Relaxed structures: Ta7Pt6

A uniaxial stress strained Ta7Pt6 along [11-20]. Positive strain is tensile. The atoms and the rest of the lattice relaxed, so that the only stress is the imposed one.

Ta7Pt6 (R-3m), -0.5% uniaxial strain along [11-20], relaxed in r2SCAN:
{"group": "C2/m", "cell": {"a": 9.046, "b": 5.19, "c": 9.721, "beta": 108.06}, "sites": [["Pt", "4i", 0.09, 0, 0.7637], ["Pt", "8j", 0.1634, 0.2532, 0.2367], ["Ta", "2a", 0, 0, 0], ["Ta", "4i", 0.0472, 0.5, 0.6415], ["Ta", "4i", 0.1531, 0.5, 0.9586], ["Ta", "4i", 0.1641, 0, 0.4927]]}

Ta7Pt6 (R-3m), -0.5% uniaxial strain along [11-20], relaxed in PBEsol:
{"group": "C2/m", "cell": {"a": 9.001, "b": 5.164, "c": 9.681, "beta": 108.04}, "sites": [["Pt", "4i", 0.0898, 0, 0.7633], ["Pt", "8j", 0.1635, 0.253, 0.2372], ["Ta", "2a", 0, 0, 0], ["Ta", "4i", 0.0472, 0.5, 0.6414], ["Ta", "4i", 0.1532, 0.5, 0.9591], ["Ta", "4i", 0.1643, 0, 0.4933]]}

Ta7Pt6 (R-3m), -1% uniaxial strain along [11-20], relaxed in r2SCAN:
{"group": "C2/m", "cell": {"a": 9.058, "b": 5.164, "c": 9.732, "beta": 108.04}, "sites": [["Pt", "4i", 0.0901, 0, 0.764], ["Pt", "8j", 0.1635, 0.2531, 0.2369], ["Ta", "2a", 0, 0, 0], ["Ta", "4i", 0.0473, 0.5, 0.6414], ["Ta", "4i", 0.1533, 0.5, 0.9585], ["Ta", "4i", 0.164, 0, 0.4926]]}

Ta7Pt6 (R-3m), -1% uniaxial strain along [11-20], relaxed in PBEsol:
{"group": "C2/m", "cell": {"a": 9.014, "b": 5.138, "c": 9.692, "beta": 108.04}, "sites": [["Pt", "4i", 0.0898, 0, 0.7636], ["Pt", "8j", 0.1636, 0.2529, 0.2374], ["Ta", "2a", 0, 0, 0], ["Ta", "4i", 0.0473, 0.5, 0.6414], ["Ta", "4i", 0.1535, 0.5, 0.959], ["Ta", "4i", 0.1642, 0, 0.4933]]}

Ta7Pt6 (R-3m), -1.5% uniaxial strain along [11-20], relaxed in r2SCAN:
{"group": "C2/m", "cell": {"a": 9.07, "b": 5.138, "c": 9.743, "beta": 108.03}, "sites": [["Pt", "4i", 0.0901, 0, 0.7643], ["Pt", "8j", 0.1636, 0.253, 0.237], ["Ta", "2a", 0, 0, 0], ["Ta", "4i", 0.0473, 0.5, 0.6413], ["Ta", "4i", 0.1535, 0.5, 0.9585], ["Ta", "4i", 0.1639, 0, 0.4925]]}

Ta7Pt6 (R-3m), -1.5% uniaxial strain along [11-20], relaxed in PBEsol:
{"group": "C2/m", "cell": {"a": 9.026, "b": 5.112, "c": 9.703, "beta": 108.03}, "sites": [["Pt", "4i", 0.0899, 0, 0.764], ["Pt", "8j", 0.1637, 0.2528, 0.2375], ["Ta", "2a", 0, 0, 0], ["Ta", "4i", 0.0473, 0.5, 0.6413], ["Ta", "4i", 0.1537, 0.5, 0.959], ["Ta", "4i", 0.164, 0, 0.4932]]}

Ta7Pt6 (R-3m), -1.5% uniaxial strain along [11-20], other dimensions held, relaxed in r2SCAN:
{"group": "C2/m", "cell": {"a": 9.035, "b": 5.138, "c": 9.71, "beta": 108.07}, "sites": [["Pt", "4i", 0.0901, 0, 0.7642], ["Pt", "8j", 0.1635, 0.2531, 0.2369], ["Ta", "2a", 0, 0, 0], ["Ta", "4i", 0.0473, 0.5, 0.6412], ["Ta", "4i", 0.1533, 0.5, 0.9583], ["Ta", "4i", 0.164, 0, 0.4927]]}

Ta7Pt6 (R-3m), -1.5% uniaxial strain along [11-20], other dimensions held, relaxed in PBEsol:
{"group": "C2/m", "cell": {"a": 8.989, "b": 5.112, "c": 9.67, "beta": 108.05}, "sites": [["Pt", "4i", 0.0899, 0, 0.7638], ["Pt", "8j", 0.1636, 0.2529, 0.2374], ["Ta", "2a", 0, 0, 0], ["Ta", "4i", 0.0472, 0.5, 0.6412], ["Ta", "4i", 0.1534, 0.5, 0.9588], ["Ta", "4i", 0.1641, 0, 0.4934]]}
